Relaxed point defects in C6H8O2N2S (P-1)

Each is one defect in a periodic cell, named by the atoms that it adds and removes. Nearby atoms may have rearranged, and its site needn't be the most stable one. Unless it was free, the lattice is the bulk crystal's, which may come from another functional.

P in place of one S atom (C36H48N12O12PS5, atomic moments summing to 0.6 μB), loosely relaxed in r2SCAN+rVV10:
114
Lattice="-6.8126 -0.3374 8.0258 -1.7251 6.9198 -7.9425 -4.5375 -6.7578 -8.0067" pbc="T T T"
C -6.025 -1.738 -11.394
H -4.899 2.724 -11.425
S -7.471 1.425 -11.115
H -9.679 -0.783 -10.815
H -4.401 0.57 -10.619
O -3.899 3.321 -10.153
C -10.337 -0.325 -10.071
N -5.704 -1.723 -10.049
C -4.6 -1.162 -9.387
C -6.701 -2.468 -9.25
H -9.744 0.183 -9.308
H -6.243 -3.37 -8.826
H -7.764 -0.71 -8.57
H -6.176 1.558 -8.516
C -7.384 -1.651 -8.163
O -4.415 -1.498 -8.222
C -2.647 5.299 -8.215
H -4.653 2.353 -8.081
H -8.218 -2.231 -7.763
H -3.474 4.717 -7.804
C -5.489 1.766 -7.694
O -6.539 -5.14 -7.64
O -8.461 1.531 -7.612
H -6.68 -1.435 -7.357
H -1.965 5.558 -7.403
H -5.103 0.823 -7.294
H -11.774 0.425 -7.161
H -4.575 -3.397 -7.089
H -6.649 3.471 -7.019
C -4.176 -4.312 -6.633
H -3.147 -0.133 -6.552
C -6.179 2.572 -6.602
C -6.347 -5.511 -6.489
H -9.651 -0.352 -6.517
C -8.254 1.209 -6.447
N -5.221 -4.986 -5.829
C -9.076 0.175 -5.753
C -2.536 0.361 -5.794
N -7.162 1.803 -5.799
O -8.896 -3.409 -5.727
O -4.161 3.637 -5.719
C -9.925 -4.06 -5.554
C -3.177 -3.939 -5.576
C -5.191 2.987 -5.545
H -8.461 -0.523 -5.183
H -3.755 6.416 -5.214
H -7.848 -6.083 -5.074
H -3.164 0.866 -5.053
H -9.753 0.64 -5.03
H -5.528 -0.177 -4.874
S -12.01 -1.538 -4.682
C -4.889 -4.994 -4.486
C -6.81 1.787 -4.455
N -10.372 -4.54 -4.359
N -3.64 -4.413 -4.384
H -8.018 -2.817 -4.385
P -5.016 -1.399 -4.363
N -5.607 2.462 -4.359
H -3.162 4.164 -4.399
N -7.552 -2.598 -3.484
H -5.145 2.677 -3.454
N -9.26 4.158 -3.486
N -2.705 4.378 -3.492
H -9.931 -4.289 -3.443
C -8.067 4.842 -3.382
C -6.399 -1.869 -3.325
S -1.062 1.372 -3.172
S -7.573 1.154 -3.148
H -9.923 -0.938 -2.79
H -3.102 -0.915 -2.814
C -4.182 -0.766 -2.81
H -9.236 -6.528 -2.667
H -4.368 0.31 -2.686
C -8.004 -3.096 -2.298
C -9.697 3.656 -2.294
C -3.147 3.879 -2.302
O -9.056 -3.732 -2.131
C -10.582 -0.474 -2.05
O -4.18 3.232 -2.135
N -6.036 -1.968 -1.987
N -7.747 4.858 -2.038
C -4.823 -1.469 -1.616
C -6.63 5.402 -1.381
H -9.993 0.045 -1.292
C -7.038 -2.683 -1.198
C -8.742 4.116 -1.233
H -8.277 3.236 -0.773
H -6.606 -3.585 -0.75
H -1.327 -0.709 -0.722
H -8.048 -0.877 -0.575
H -11.034 -5.716 -0.488
O -4.353 -1.56 -0.484
H -6.333 1.217 -0.504
O -6.426 5.041 -0.228
C -7.696 -1.815 -0.137
H -9.458 -5.033 -0.047
H -4.784 1.94 -0.029
C -10.345 -5.54 0.34
H -8.541 -2.355 0.294
C -5.664 1.404 0.337
O -8.684 1.376 0.381
H -6.978 -1.594 0.658
H -5.344 0.451 0.766
H -6.794 3.162 0.936
H -3.236 -0.28 1.416
C -6.352 2.266 1.388
C -8.489 1.026 1.538
C -2.65 0.217 2.191
N -7.367 1.551 2.192
O -8.923 -3.687 2.277
H -8.742 -0.705 2.776
S -5.54 -1.498 3.253
C -7.047 1.573 3.539
H -7.969 -3.026 3.551
